Relaxed structures from a DFT study of interstitial H at the threading mixed (a+c) dislocation in GaN (P63mc)

They can include metastable forms and reference structures, such as a clean host or a free molecule. Learned potentials proposed many of the starting structures, and made any amorphous part.

The defect in the dipole's cell (Ga336HN336, charge -1), relaxed in r2SCAN:
673
Lattice="19.2073 -19.3712 2.4399 18.9034 19.3712 -3.2153 0 0 10.3674" pbc="T T T"
N 13.818 11.997 -1.998
N 21.737 9.212 -1.762
N 17.022 11.969 -1.779
N 23.371 11.992 -1.774
N 20.218 11.974 -1.712
N 15.611 14.806 -1.651
N 18.809 14.755 -1.581
N 21.973 14.758 -1.596
Ga 28.055 7.448 -1.53
Ga 13.729 10.113 -1.447
Ga 26.47 10.161 -1.376
N 20.664 17.536 -1.384
N 17.488 17.563 -1.37
Ga 15.321 7.269 -1.336
Ga 26.625 4.719 -1.173
Ga 24.927 7.424 -1.218
Ga 16.937 10.097 -1.207
Ga 23.325 10.155 -1.169
Ga 15.425 12.916 -1.167
Ga 24.967 12.915 -1.17
Ga 18.568 7.338 -1.119
Ga 21.771 7.386 -1.086
Ga 20.147 10.125 -1.114
Ga 18.631 12.888 -1.053
Ga 21.815 12.904 -1.052
Ga 23.503 4.657 -0.975
Ga 28.588 2.091 -0.88
Ga 20.333 4.61 -0.929
Ga 17.242 15.685 -0.895
Ga 20.419 15.671 -0.881
Ga 25.412 1.948 -0.777
Ga 32.196 1.223 -0.651
Ga 19.12 1.825 -0.653
Ga 22.27 1.874 -0.688
Ga 19.111 18.448 -0.661
Ga 35.346 0.958 -0.605
N 32.581 4.777 -0.391
N 7.094 4.65 -0.264
Ga 12.847 0.54 -0.128
Ga 34.17 3.76 -0.125
N 10.368 4.581 -0.089
Ga 9.889 0.845 0.043
N 8.876 7.408 -0.042
Ga 3.587 0.923 0.078
Ga 6.747 0.918 0.059
N 29.561 4.803 0.23
N 10.547 10.218 0.152
Ga 16.773 -3.801 0.293
Ga 5.458 3.703 0.279
Ga 8.666 3.672 0.35
N 12.136 7.316 0.266
N 13.747 4.394 0.44
N 27.992 7.473 0.41
N 31.673 -4.506 0.484
Ga 7.223 6.482 0.466
N 13.767 10.138 0.515
Ga 11.938 3.578 0.579
N 15.351 7.259 0.633
N 26.424 10.185 0.568
N 12.206 -4.775 0.72
Ga 31.194 4.08 0.69
Ga 10.438 6.421 0.67
N 24.902 7.422 0.727
Ga 15.4 -6.593 0.817
N 26.594 4.699 0.768
N 18.581 7.321 0.842
N 16.951 10.104 0.756
N 20.142 10.129 0.842
N 23.3 10.167 0.781
N 15.432 12.947 0.792
N 24.921 12.948 0.778
N 10.656 -7.44 0.878
H 30.829 -4.093 0.931
N 17.125 4.495 0.927
Ga 29.618 6.603 0.86
N 21.769 7.376 0.867
Ga 12.104 9.205 0.931
N 18.62 12.909 0.904
N 21.786 12.928 0.9
Ga 31.401 -6.412 0.975
N 20.353 4.581 1.029
N 23.509 4.635 0.975
Ga 28.035 9.272 1.049
N 33.507 -1.704 1.077
N 28.633 2.019 1.071
Ga 13.688 6.285 1.06
N 17.221 15.723 1.055
N 20.385 15.707 1.071
N 7.572 -7.389 1.239
Ga 13.846 -4.061 1.177
N 25.444 1.908 1.178
Ga 13.743 12.028 1.224
Ga 12.287 -6.587 1.327
N 9.241 -4.668 1.271
N 30.288 -0.526 1.309
N 32.239 1.315 1.292
N 15.991 1.645 1.337
N 19.142 1.782 1.304
N 22.295 1.844 1.267
Ga 26.514 6.535 1.285
Ga 15.313 9.148 1.256
Ga 24.899 9.248 1.338
N 19.078 18.492 1.292
N 27.266 -0.772 1.429
N 35.367 1.012 1.354
Ga 28.199 3.844 1.352
Ga 16.97 6.385 1.424
Ga 18.542 9.186 1.444
Ga 16.986 11.963 1.446
Ga 10.708 -9.244 1.489
N 6.191 -4.608 1.514
Ga 33.259 -3.597 1.478
N 24.169 -0.903 1.522
Ga 20.203 6.445 1.549
Ga 23.38 6.484 1.501
Ga 21.742 9.221 1.469
Ga 20.2 11.969 1.517
Ga 23.372 11.989 1.461
N 29.143 -3.405 1.627
N 11.204 -1.986 1.563
N 21.032 -0.958 1.602
Ga 15.574 3.52 1.571
Ga 25.125 3.755 1.627
Ga 18.777 14.74 1.643
Ga 21.953 14.745 1.635
Ga 15.552 14.786 1.58
N 8.073 -1.848 1.696
N 14.749 -1.365 1.689
N 17.872 -1.053 1.692
Ga 18.799 3.65 1.726
Ga 21.987 3.703 1.732
Ga 9.183 -6.506 1.781
N 26.1 -3.654 1.807
N 4.922 -1.83 1.787
Ga 35.159 -0.871 1.807
N 12.825 0.571 1.801
N 34.149 3.849 1.81
Ga 20.637 17.514 1.843
Ga 10.843 -3.824 1.85
N 22.957 -3.704 1.859
Ga 32.096 -0.623 1.865
Ga 27.103 1.081 1.881
Ga 30.343 1.44 1.94
Ga 17.467 17.529 1.854
N 19.832 -3.748 1.973
N 3.612 0.945 2.033
N 6.771 0.944 2.013
N 9.902 0.886 1.994
Ga 20.777 0.915 2.029
Ga 23.932 0.965 1.962
N 23.082 -14.722 2.135
N 21.61 -6.493 2.143
N 24.803 -6.462 2.103
Ga 7.79 -3.707 2.147
Ga 28.945 -1.595 2.139
Ga 17.647 0.834 2.078
Ga 33.844 1.992 2.123
N 19.91 -14.728 2.199
N 23.271 -9.23 2.237
N 16.752 -3.883 2.228
Ga 25.815 -1.77 2.221
Ga 14.647 0.58 2.239
N 5.484 3.725 2.237
N 21.637 -11.985 2.265
N 24.839 -11.964 2.254
N 20.094 -9.256 2.339
N 26.498 -9.19 2.307
N 18.468 -6.544 2.344
N 28.069 -6.394 2.25
Ga 4.669 -3.689 2.284
Ga 22.665 -1.834 2.3
N 8.696 3.704 2.312
N 16.788 -14.672 2.384
N 18.481 -11.98 2.425
Ga 19.52 -1.883 2.395
Ga 12.875 -1.396 2.4
Ga 9.715 -0.999 2.393
N 7.247 6.497 2.427
Ga 16.373 -2.038 2.511
Ga 3.373 -0.92 2.523
Ga 6.54 -0.926 2.471
N 11.966 3.6 2.535
N 31.076 3.772 2.501
Ga 19.626 -18.454 2.557
N 16.943 -9.264 2.604
Ga 21.447 -4.626 2.632
Ga 24.592 -4.579 2.564
Ga 27.835 -4.467 2.556
N 10.472 6.433 2.636
Ga 21.489 -15.684 2.739
N 15.346 -11.943 2.742
Ga 11.565 1.704 2.723
Ga 8.394 1.825 2.741
Ga 5.226 1.857 2.732
Ga 18.345 -15.687 2.847
Ga 23.234 -7.371 2.798
N 15.342 -6.565 2.756
Ga 18.366 -4.69 2.825
Ga 2.059 1.846 2.758
N 29.557 6.543 2.797
Ga 20.071 -12.925 2.94
Ga 23.235 -12.903 2.855
Ga 21.702 -10.156 2.922
Ga 24.886 -10.113 2.899
Ga 20.084 -7.417 2.919
Ga 26.457 -7.301 2.85
N 31.432 -6.331 2.909
Ga 32.683 4.677 2.856
N 12.136 9.184 2.906
N 13.797 -9.245 2.999
N 13.727 -3.778 2.994
Ga 7.111 4.625 2.957
N 13.745 6.288 3.038
N 27.986 9.243 2.989
Ga 18.557 -10.173 3.104
Ga 28.101 -10.091 3.055
Ga 10.367 4.538 3.123
Ga 16.945 -12.901 3.171
N 12.217 -11.898 3.184
Ga 16.97 -7.448 3.216
Ga 29.748 -7.239 3.211
N 26.459 6.493 3.228
Ga 8.864 7.398 3.173
N 15.365 9.118 3.225
N 13.837 11.938 3.192
N 12.225 -6.529 3.266
Ga 15.313 -4.728 3.313
N 28.103 3.753 3.289
N 24.873 9.232 3.283
Ga 15.422 -10.152 3.436
N 10.651 -9.208 3.43
N 33.239 -3.535 3.41
N 17.003 6.359 3.389
N 18.565 9.176 3.404
N 21.739 9.21 3.421
Ga 10.514 10.224 3.354
N 17.03 11.961 3.408
N 23.374 11.99 3.41
N 15.538 3.516 3.519
Ga 29.707 4.743 3.477
N 20.197 6.421 3.505
N 23.349 6.455 3.45
Ga 12.089 7.295 3.473
N 20.223 11.971 3.473
N 15.727 14.808 3.532
Ga 13.843 -12.812 3.583
N 25.061 3.705 3.572
N 18.851 14.753 3.599
N 21.988 14.757 3.586
Ga 13.847 -7.452 3.659
N 9.123 -6.463 3.724
N 18.767 3.616 3.685
N 21.941 3.662 3.685
Ga 13.771 4.414 3.67
Ga 28.055 7.446 3.654
Ga 13.74 10.088 3.719
N 10.746 -3.739 3.784
N 35.14 -0.824 3.758
N 32.098 -0.608 3.802
N 27.036 1.031 3.834
Ga 15.326 7.258 3.845
Ga 26.471 10.16 3.808
N 20.672 17.537 3.8
N 17.506 17.567 3.815
Ga 12.278 -10.114 3.857
N 23.868 0.915 3.917
N 30.284 1.338 3.878
Ga 12.359 -4.73 3.967
Ga 31.482 -4.323 4.016
N 17.599 0.79 4.028
N 20.723 0.865 3.982
Ga 26.624 4.717 4.011
Ga 24.927 7.423 3.966
Ga 16.938 10.093 3.973
Ga 23.326 10.154 4.014
Ga 15.418 12.928 3.982
Ga 24.969 12.914 4.013
Ga 10.724 -7.421 4.123
N 7.724 -3.656 4.092
N 28.85 -1.641 4.064
N 33.845 2.07 4.074
Ga 17.09 4.542 4.142
Ga 18.569 7.336 4.064
Ga 21.773 7.385 4.097
Ga 20.149 10.123 4.069
Ga 18.634 12.888 4.124
Ga 21.818 12.903 4.13
N 4.619 -3.648 4.233
N 25.747 -1.825 4.174
N 14.608 0.549 4.172
Ga 23.505 4.655 4.209
N 19.464 -1.94 4.348
N 22.604 -1.887 4.252
Ga 33.494 -1.754 4.3
N 12.82 -1.324 4.335
Ga 28.584 2.08 4.306
Ga 20.334 4.609 4.255
Ga 17.293 15.685 4.279
Ga 20.439 15.671 4.301
N 6.484 -0.878 4.426
N 9.657 -0.946 4.352
Ga 25.419 1.938 4.407
N 19.648 -18.425 4.513
Ga 7.599 -7.389 4.48
Ga 9.273 -4.694 4.516
N 24.544 -4.626 4.516
N 27.74 -4.549 4.512
N 16.368 -2.119 4.46
N 3.328 -0.878 4.476
Ga 32.195 1.228 4.542
Ga 19.121 1.823 4.53
Ga 22.273 1.872 4.496
Ga 19.12 18.451 4.521
N 21.387 -4.673 4.581
Ga 30.286 -0.546 4.567
Ga 35.347 0.961 4.58
Ga 15.974 1.719 4.56
N 21.507 -15.662 4.692
Ga 27.26 -0.755 4.675
N 11.503 1.789 4.68
N 2.015 1.888 4.711
N 5.185 1.897 4.686
N 8.356 1.873 4.698
N 18.353 -15.653 4.796
N 23.244 -12.889 4.81
N 23.207 -7.393 4.753
N 26.453 -7.338 4.815
N 18.283 -4.751 4.768
Ga 6.184 -4.623 4.75
Ga 11.153 -2.073 4.797
Ga 21.016 -0.921 4.83
Ga 24.158 -0.876 4.753
N 32.577 4.775 4.794
N 20.064 -12.909 4.889
N 21.686 -10.157 4.872
N 24.89 -10.117 4.858
N 20.034 -7.44 4.867
Ga 29.341 -3.471 4.927
Ga 8.043 -1.881 4.923
Ga 14.724 -1.284 4.927
Ga 17.857 -0.993 4.915
N 7.094 4.65 4.919
N 18.52 -10.173 5.049
N 28.13 -10.098 5.022
Ga 26.118 -3.618 5.036
Ga 4.894 -1.851 5.016
N 16.918 -12.875 5.113
Ga 22.949 -3.673 5.088
Ga 12.848 0.539 5.055
Ga 34.17 3.763 5.059
N 10.369 4.58 5.095
N 8.878 7.407 5.142
N 16.898 -7.481 5.158
N 29.782 -7.26 5.19
N 15.191 -4.821 5.249
Ga 19.826 -3.71 5.207
Ga 9.89 0.845 5.227
Ga 6.747 0.917 5.242
Ga 18.101 -17.517 5.266
Ga 24.796 -6.424 5.324
Ga 3.587 0.923 5.261
N 10.553 10.217 5.332
Ga 19.961 -14.763 5.433
Ga 23.116 -14.748 5.364
N 15.366 -10.169 5.376
Ga 21.614 -6.465 5.374
N 29.562 4.8 5.415
N 13.777 -12.848 5.522
Ga 21.668 -11.993 5.498
Ga 24.849 -11.968 5.479
Ga 23.28 -9.214 5.465
Ga 26.486 -9.174 5.528
Ga 28.047 -6.345 5.453
Ga 16.777 -3.801 5.477
Ga 5.458 3.703 5.462
Ga 8.666 3.671 5.533
N 12.137 7.314 5.45
Ga 16.862 -14.723 5.624
Ga 20.122 -9.245 5.575
N 13.771 -7.487 5.599
Ga 18.491 -6.516 5.584
N 13.748 4.393 5.624
Ga 7.223 6.481 5.649
N 27.993 7.472 5.593
Ga 18.532 -11.998 5.664
N 13.773 10.115 5.697
N 12.215 -10.141 5.796
Ga 16.991 -9.275 5.845
N 31.998 -4.641 5.812
Ga 11.938 3.576 5.763
N 15.354 7.252 5.817
N 26.424 10.184 5.752
N 12.208 -4.775 5.904
Ga 31.193 4.071 5.878
Ga 10.438 6.419 5.854
N 24.902 7.421 5.911
N 16.953 10.099 5.939
Ga 15.412 -11.981 5.984
Ga 15.401 -6.593 6.001
N 26.595 4.697 5.952
Ga 29.618 6.601 6.043
N 18.582 7.319 6.026
N 20.143 10.128 6.025
N 23.301 10.167 5.964
N 15.438 12.94 5.964
N 24.922 12.948 5.961
N 10.657 -7.441 6.061
Ga 31.464 -6.365 6.145
N 17.126 4.493 6.111
N 21.77 7.376 6.05
Ga 12.1 9.197 6.117
N 18.624 12.91 6.086
N 21.788 12.928 6.083
Ga 13.855 -9.277 6.243
N 20.354 4.58 6.213
N 23.51 4.634 6.158
Ga 13.688 6.282 6.244
Ga 28.035 9.271 6.232
N 17.244 15.724 6.243
N 33.53 -1.712 6.264
N 28.632 2.014 6.258
N 20.392 15.708 6.256
Ga 12.285 -11.94 6.427
N 7.574 -7.389 6.422
Ga 13.848 -4.061 6.36
N 25.444 1.906 6.362
Ga 15.322 9.133 6.442
Ga 13.798 11.955 6.407
Ga 12.288 -6.587 6.511
N 9.244 -4.668 6.454
N 30.287 -0.536 6.494
N 35.371 1.012 6.54
N 32.238 1.302 6.484
N 15.991 1.645 6.521
N 19.142 1.781 6.488
N 22.295 1.843 6.451
Ga 28.201 3.84 6.535
Ga 26.514 6.534 6.469
Ga 24.9 9.247 6.521
N 19.08 18.493 6.476
Ga 33.33 -3.631 6.619
N 27.261 -0.782 6.617
Ga 16.973 6.382 6.609
Ga 18.545 9.183 6.628
Ga 16.997 11.955 6.621
Ga 23.373 11.988 6.644
Ga 10.708 -9.245 6.673
N 6.196 -4.609 6.697
N 11.205 -1.985 6.746
N 24.167 -0.905 6.706
Ga 20.204 6.444 6.733
Ga 23.381 6.484 6.684
Ga 21.743 9.221 6.653
Ga 20.203 11.967 6.699
N 21.031 -0.958 6.785
Ga 15.573 3.519 6.754
Ga 25.125 3.753 6.809
Ga 18.794 14.736 6.83
Ga 21.957 14.744 6.82
Ga 15.623 14.767 6.754
N 29.208 -3.464 6.884
N 8.075 -1.848 6.88
N 14.749 -1.365 6.872
N 17.871 -1.053 6.875
Ga 18.8 3.65 6.91
Ga 21.988 3.702 6.915
Ga 9.184 -6.507 6.964
Ga 10.845 -3.824 7.033
N 22.953 -3.705 7.041
N 26.094 -3.654 6.991
N 4.926 -1.829 6.97
Ga 35.165 -0.875 6.982
Ga 32.098 -0.653 7.036
N 12.825 0.572 6.985
N 34.149 3.847 6.994
Ga 17.471 17.534 7.04
Ga 20.639 17.515 7.028
Ga 23.931 0.963 7.144
Ga 27.103 1.072 7.053
Ga 30.336 1.407 7.116
N 18.06 -17.465 7.22
N 19.831 -3.748 7.156
Ga 28.93 -1.651 7.241
N 3.615 0.946 7.216
N 6.772 0.945 7.196
N 9.903 0.887 7.178
Ga 20.777 0.914 7.212
N 23.082 -14.723 7.318
N 21.61 -6.494 7.327
N 24.804 -6.466 7.285
Ga 7.794 -3.707 7.33
Ga 17.647 0.834 7.262
Ga 33.843 1.988 7.304
N 19.91 -14.727 7.383
N 21.637 -11.985 7.449
N 24.839 -11.965 7.437
N 23.271 -9.232 7.42
N 28.069 -6.413 7.428
N 16.752 -3.883 7.412
Ga 25.809 -1.776 7.398
Ga 14.647 0.58 7.423
N 5.484 3.725 7.421
N 20.094 -9.256 7.522
N 26.497 -9.195 7.492
N 18.468 -6.544 7.527
Ga 4.677 -3.689 7.467
Ga 22.663 -1.835 7.481
N 8.696 3.705 7.496
N 16.789 -14.67 7.568
N 18.481 -11.979 7.608
Ga 19.519 -1.883 7.578
Ga 12.875 -1.396 7.583
Ga 9.716 -0.999 7.577
N 7.246 6.497 7.61
Ga 19.625 -18.454 7.74
Ga 24.585 -4.583 7.732
Ga 27.82 -4.472 7.672
Ga 16.373 -2.038 7.695
Ga 3.378 -0.919 7.706
Ga 6.542 -0.925 7.655
N 11.967 3.602 7.719
N 31.079 3.776 7.69
N 16.942 -9.264 7.787
Ga 21.444 -4.627 7.814
N 10.473 6.437 7.821
Ga 21.488 -15.684 7.922
N 15.345 -11.944 7.926
N 15.342 -6.565 7.939
Ga 11.566 1.706 7.907
Ga 2.061 1.847 7.941
Ga 8.395 1.825 7.925
Ga 5.228 1.857 7.915
Ga 18.345 -15.686 8.031
Ga 23.234 -12.904 8.039
Ga 23.233 -7.372 7.98
Ga 26.452 -7.306 8.028
Ga 18.366 -4.69 8.009
Ga 32.685 4.68 8.039
N 29.556 6.546 7.98
Ga 20.071 -12.925 8.123
Ga 21.702 -10.156 8.105
Ga 24.885 -10.116 8.082
Ga 20.084 -7.417 8.103
N 31.44 -6.382 8.14
Ga 7.112 4.625 8.141
N 12.134 9.199 8.09
Ga 28.099 -10.095 8.234
N 13.797 -9.245 8.183
N 13.727 -3.778 8.177
N 13.745 6.294 8.222
N 27.985 9.245 8.172
Ga 18.557 -10.173 8.288
Ga 10.368 4.54 8.307
Ga 16.945 -12.9 8.355
N 12.216 -11.899 8.367
Ga 16.969 -7.449 8.399
Ga 29.7 -7.262 8.385
N 12.225 -6.528 8.45
N 26.459 6.494 8.412
Ga 8.862 7.397 8.358
N 15.353 9.139 8.411
Ga 15.312 -4.728 8.497
N 28.105 3.756 8.473
N 24.872 9.233 8.467
Ga 10.501 10.215 8.547
Ga 15.422 -10.153 8.619
N 10.651 -9.208 8.614
N 33.297 -3.559 8.592
N 16.999 6.366 8.573
N 23.348 6.456 8.633
N 18.561 9.18 8.588
N 15.537 3.519 8.702
Ga 29.709 4.747 8.659
N 20.195 6.423 8.689
Ga 12.09 7.301 8.659
Ga 13.841 -12.813 8.766
Ga 13.847 -7.452 8.843
N 25.06 3.709 8.754
N 9.123 -6.463 8.907
Ga 31.764 -4.634 8.896
N 35.137 -0.833 8.94
N 18.765 3.618 8.869
N 21.94 3.663 8.868
Ga 13.771 4.418 8.854
Ga 12.278 -10.114 9.041
N 10.746 -3.738 8.968
N 32.087 -0.632 8.98
N 27.034 1.046 9.011
N 23.866 0.917 9.1
N 30.281 1.33 9.057
Ga 12.359 -4.73 9.15
N 28.836 -1.608 9.21
N 17.598 0.791 9.211
N 20.721 0.866 9.165
Ga 10.724 -7.421 9.307
N 7.725 -3.656 9.275
N 33.844 2.064 9.255
Ga 17.087 4.546 9.325
N 4.621 -3.648 9.417
N 22.598 -1.888 9.435
N 25.74 -1.822 9.36
N 14.608 0.55 9.355
N 19.461 -1.94 9.532
Ga 33.496 -1.752 9.493
N 12.82 -1.324 9.518
N 9.657 -0.946 9.536
N 27.669 -4.583 9.641
N 16.367 -2.119 9.644
N 6.485 -0.878 9.61
N 19.652 -18.422 9.697
Ga 7.599 -7.39 9.664
Ga 9.273 -4.694 9.699
N 24.505 -4.642 9.689
N 3.329 -0.877 9.66
Ga 15.973 1.72 9.744
N 21.374 -4.677 9.763
Ga 30.285 -0.532 9.755
N 21.508 -15.661 9.876
N 23.199 -7.399 9.936
Ga 6.186 -4.624 9.934
Ga 24.144 -0.87 9.939
Ga 27.221 -0.705 9.858
N 11.503 1.79 9.864
N 2.015 1.888 9.895
N 5.185 1.897 9.87
N 8.356 1.874 9.881
N 18.354 -15.653 9.98
N 23.243 -12.89 9.993
N 24.887 -10.119 10.041
N 26.442 -7.34 9.997
N 18.278 -4.752 9.952
Ga 11.153 -2.073 9.981
Ga 21.011 -0.92 10.015
N 20.064 -12.91 10.073
N 21.683 -10.159 10.056
N 20.031 -7.442 10.05
Ga 8.043 -1.881 10.107
Ga 14.723 -1.284 10.111
Ga 17.854 -0.992 10.099
N 18.519 -10.174 10.232
N 28.126 -10.099 10.203
Ga 26.025 -3.624 10.223
Ga 28.818 -3.226 10.207
Ga 4.895 -1.851 10.2
N 16.918 -12.876 10.297
N 16.896 -7.481 10.342
Ga 22.924 -3.673 10.275
Ga 18.102 -17.517 10.449
N 29.751 -7.261 10.364
N 15.188 -4.821 10.433
Ga 19.818 -3.71 10.392
Ga 23.117 -14.748 10.547
Ga 24.782 -6.434 10.513
Ga 19.961 -14.763 10.617
N 15.365 -10.168 10.56
Ga 21.608 -6.467 10.559
N 13.778 -12.845 10.705
Ga 21.667 -11.995 10.682
Ga 24.848 -11.969 10.663
Ga 23.276 -9.218 10.65
Ga 26.481 -9.178 10.713
Ga 28.021 -6.36 10.659
Ga 16.862 -14.725 10.807
Ga 18.532 -11.998 10.847
Ga 20.12 -9.247 10.759
N 13.77 -7.487 10.783
Ga 18.489 -6.516 10.768
N 12.215 -10.141 10.98
Ga 16.991 -9.275 11.029
Ga 15.413 -11.98 11.167
Ga 13.855 -9.277 11.427
Ga 12.286 -11.939 11.61
N 18.059 -17.467 12.403
